Relaxed structures: Bi2Te3

Sheets with different numbers of (100) layers were taken from layered Bi2Te3, stacked as in the bulk. Each sheet stands free in vacuum, and its atoms and in-plane lattice relaxed.

Bi2Te3 (Pnma), relaxed in r2SCAN+D3(BJ) (our DFT code):
{"group": "Pnma", "cell": {"a": 13.121, "b": 4.348, "c": 12.311}, "sites": [["Bi", "4c", 0.0196, 0.25, 0.1679], ["Bi", "4c", 0.1453, 0.75, 0.4571], ["Te", "4c", 0.0575, 0.25, 0.6394], ["Te", "4c", 0.1292, 0.75, 0.0468], ["Te", "4c", 0.2153, 0.25, 0.3009]]}

Bi2Te3 (Pnma), relaxed in rVV10 (our DFT code):
{"group": "Pnma", "cell": {"a": 13.12, "b": 4.435, "c": 12.495}, "sites": [["Bi", "4c", 0.0144, 0.25, 0.1676], ["Bi", "4c", 0.1472, 0.75, 0.4556], ["Te", "4c", 0.0613, 0.25, 0.6401], ["Te", "4c", 0.1301, 0.75, 0.0484], ["Te", "4c", 0.218, 0.25, 0.2991]]}

A sheet of Bi2Te3 (Pnma), 1 layer, relaxed in r2SCAN+D3(BJ) (our DFT code):
10
Lattice="10.8235 0 0 0 4.3706 0 0 0 18.7201" pbc="T T F"
Te 7.314 3.278 6.04
Te 0.195 1.093 7.389
Bi 5.756 1.093 7.397
Bi 9.261 3.278 8.543
Te 3.579 3.278 8.828
Te 7.244 1.093 9.893
Bi 1.562 1.093 10.177
Bi 5.067 3.278 11.323
Te 10.629 3.278 11.331
Te 3.51 1.093 12.68

A sheet of Bi2Te3 (Pnma), 1 layer, relaxed in rVV10 (our DFT code):
10
Lattice="10.9301 0 0 0 4.4397 0 0 0 18.7201" pbc="T T F"
Te 7.368 3.33 5.99
Te 0.224 1.11 7.348
Bi 5.796 1.11 7.393
Bi 9.359 3.33 8.505
Te 3.588 3.33 8.791
Te 7.342 1.11 9.929
Bi 1.571 1.11 10.215
Bi 5.135 3.33 11.327
Te 10.706 3.33 11.372
Te 3.562 1.11 12.73

A sheet of Bi2Te3 (Pnma), 1 layer, relaxed in HSE06+D3 (VASP):
10
Lattice="10.8188 0 0 0 4.3609 0 0 0 18.7201" pbc="T T F"
Te 7.307 3.271 6.05
Te 0.192 1.09 7.408
Bi 5.76 1.09 7.393
Bi 9.259 3.271 8.547
Te 3.587 3.271 8.842
Te 7.232 1.09 9.878
Bi 1.56 1.09 10.174
Bi 5.059 3.271 11.328
Te 10.627 3.271 11.312
Te 3.512 1.09 12.67

A sheet of Bi2Te3 (Pnma), 2 layers, relaxed in r2SCAN+D3(BJ) (our DFT code):
20
Lattice="11.5588 0 0 0 4.3394 0 0 0 25.2774" pbc="T T F"
Te 7.875 3.255 5.854
Te 11.363 1.085 6.928
Bi 6.31 1.085 7.217
Bi 9.815 3.255 8.307
Te 4.027 3.255 8.381
Bi 1.816 1.085 9.437
Te 7.669 1.085 9.789
Te 0.215 3.255 10.787
Bi 5.283 3.255 11.001
Te 3.42 1.085 12.024
Te 9.2 3.255 13.253
Bi 11.063 1.085 14.277
Te 5.994 1.085 14.49
Te 1.889 3.255 15.488
Bi 7.596 3.255 15.84
Te 9.806 1.085 16.897
Bi 4.036 1.085 16.97
Bi 0.531 3.255 18.06
Te 5.584 3.255 18.349
Te 2.095 1.085 19.423

A sheet of Bi2Te3 (Pnma), 2 layers, relaxed in rVV10 (our DFT code):
20
Lattice="11.8443 0 0 0 4.4094 0 0 0 25.2774" pbc="T T F"
Te 8.08 3.307 5.939
Te 11.579 1.102 7.005
Bi 6.479 1.102 7.317
Te 4.139 3.307 8.409
Bi 10.032 3.307 8.444
Bi 1.891 1.102 9.457
Te 7.85 1.102 9.957
Te 0.288 3.307 10.884
Bi 5.403 3.307 11.111
Te 3.481 1.102 12.121
Te 9.403 3.307 13.157
Bi 11.325 1.102 14.167
Te 6.21 1.102 14.393
Te 1.928 3.307 15.32
Bi 7.813 3.307 15.821
Bi 4.11 1.102 16.833
Te 10.061 1.102 16.868
Bi 0.556 3.307 17.961
Te 5.657 3.307 18.272
Te 2.158 1.102 19.338
